Relaxed structures: P-6m2 WC(10-10) on Fd-3m Ge(111)

5 cells of WC(10-10) on 3 of Ge(111), with [1-213] along [10-1]; the film is strained by +2.9% and −1.8% in the plane and −0.4% along its normal. The learned potential PET-MAD placed the film on the substrate, for up to three pairs of terminations. DFT then relaxed up to 6 Å on each side of the interface, with the rest of the substrate held and the rest of the film rigid, and the same atoms of each slab alone.

The interface (25 C, 42 Ge, 3 H and 25 W atoms), relaxed in r2SCAN+rVV10:
95
Lattice="4.0008 0 0 -2.0004 10.3944 0 0 0 48" pbc="T T F"
H 2.011 1.156 6.662
H 0.01 4.621 6.662
H 2.011 8.085 6.662
Ge 2.009 1.157 8.204
Ge 0.009 4.622 8.204
Ge 2.009 8.086 8.204
Ge 0.008 2.312 8.983
Ge 2.008 5.776 8.983
Ge 0.008 9.241 8.983
Ge 0.007 2.311 11.428
Ge 2.008 5.775 11.428
Ge 0.007 9.24 11.428
Ge 0.007 0 12.25
Ge 2.007 3.465 12.25
Ge 0.007 6.93 12.25
Ge 0 0 14.7
Ge 2 3.465 14.7
Ge 0 6.93 14.7
Ge 2 1.155 15.516
Ge 0 4.62 15.516
Ge 2 8.085 15.516
Ge 2 1.155 17.966
Ge 0 4.62 17.966
Ge 2 8.085 17.966
Ge 0 2.31 18.783
Ge 2 5.775 18.783
Ge 0 9.239 18.783
Ge 0 2.31 21.233
Ge 2 5.775 21.233
Ge 0 9.239 21.233
Ge 0 0 22.049
Ge 2 3.465 22.049
Ge 0 6.93 22.049
Ge 1.993 3.501 24.485
Ge 0 6.944 24.539
Ge 1.998 10.378 24.484
Ge 1.998 1.178 25.221
Ge -0.008 4.614 25.368
Ge 2.002 8.099 25.403
Ge 1.991 1.188 27.629
Ge -0.002 4.54 27.845
Ge 1.993 8.102 27.901
Ge 1.999 5.73 28.628
Ge -0.005 9.376 28.636
Ge -0.01 2.157 28.65
C -0.011 1.654 30.587
C -0.02 9.91 30.58
C 1.986 3.677 30.746
C -0.014 5.797 30.799
C 1.987 7.893 30.8
W 1.99 1.657 31.371
W -0.014 3.711 31.409
W 1.989 5.781 31.36
W -0.018 7.857 31.422
W 1.982 9.939 31.374
C 0.985 0.589 33.033
C 2.99 2.665 33.064
C 0.984 4.737 33.086
C -1.012 6.831 33.095
C 0.982 8.914 33.073
W 2.986 0.59 33.89
W 0.988 2.666 33.9
W 2.984 4.746 33.913
W 0.986 6.824 33.916
W -1.015 8.906 33.904
C -0.014 1.627 35.577
C 1.987 3.706 35.577
C -0.014 5.785 35.577
C 1.987 7.863 35.577
C -0.014 9.942 35.577
W 1.984 1.63 36.415
W -0.016 3.709 36.415
W 1.984 5.788 36.415
W -0.016 7.867 36.415
W 1.984 9.945 36.415
C 0.982 0.587 38.078
C 2.982 2.666 38.078
C 0.982 4.745 38.078
C -1.018 6.823 38.078
C 0.982 8.902 38.078
W 2.984 0.592 38.935
W 0.983 2.671 38.935
W 2.984 4.75 38.935
W 0.983 6.829 38.935
W -1.017 8.908 38.935
C -0.018 1.631 40.636
C 1.982 3.71 40.636
C -0.018 5.788 40.636
C 1.982 7.867 40.636
C -0.018 9.946 40.636
W 1.984 1.633 41.356
W -0.016 3.712 41.356
W 1.984 5.791 41.356
W -0.016 7.87 41.356
W 1.984 9.949 41.356

The strained slab of P-6m2 WC(10-10) alone (25 C and 25 W atoms), relaxed in r2SCAN+rVV10:
50
Lattice="4.0008 0 0 -2.0004 10.3944 0 0 0 24" pbc="T T F"
C -0.019 1.605 6.71
C 1.982 3.684 6.71
C -0.019 5.763 6.71
C 1.982 7.842 6.71
C -0.019 9.921 6.71
W 1.982 1.605 7.31
W -0.019 3.684 7.31
W 1.982 5.763 7.31
W -0.019 7.842 7.31
W 1.982 9.921 7.31
C 0.981 0.566 9.012
C 2.982 2.644 9.012
C 0.982 4.723 9.012
C -1.019 6.802 9.012
C 0.981 8.881 9.012
W 2.982 0.566 9.841
W 0.982 2.645 9.841
W 2.982 4.723 9.841
W 0.982 6.802 9.84
W -1.019 8.881 9.841
C -0.018 1.604 11.511
C 1.983 3.683 11.511
C -0.018 5.761 11.511
C 1.983 7.84 11.511
C -0.018 9.919 11.511
W 1.98 1.607 12.349
W -0.02 3.686 12.349
W 1.98 5.765 12.349
W -0.02 7.843 12.349
W 1.98 9.922 12.349
C 0.978 0.564 14.012
C 2.979 2.643 14.012
C 0.978 4.721 14.012
C -1.022 6.8 14.012
C 0.978 8.879 14.012
W 2.98 0.569 14.869
W 0.979 2.648 14.869
W 2.98 4.727 14.869
W 0.979 6.806 14.869
W -1.021 8.885 14.869
C -0.022 1.608 16.569
C 1.978 3.687 16.569
C -0.022 5.765 16.569
C 1.978 7.844 16.569
C -0.022 9.923 16.569
W 1.98 1.61 17.29
W -0.02 3.689 17.29
W 1.98 5.768 17.29
W -0.02 7.847 17.29
W 1.98 9.926 17.29
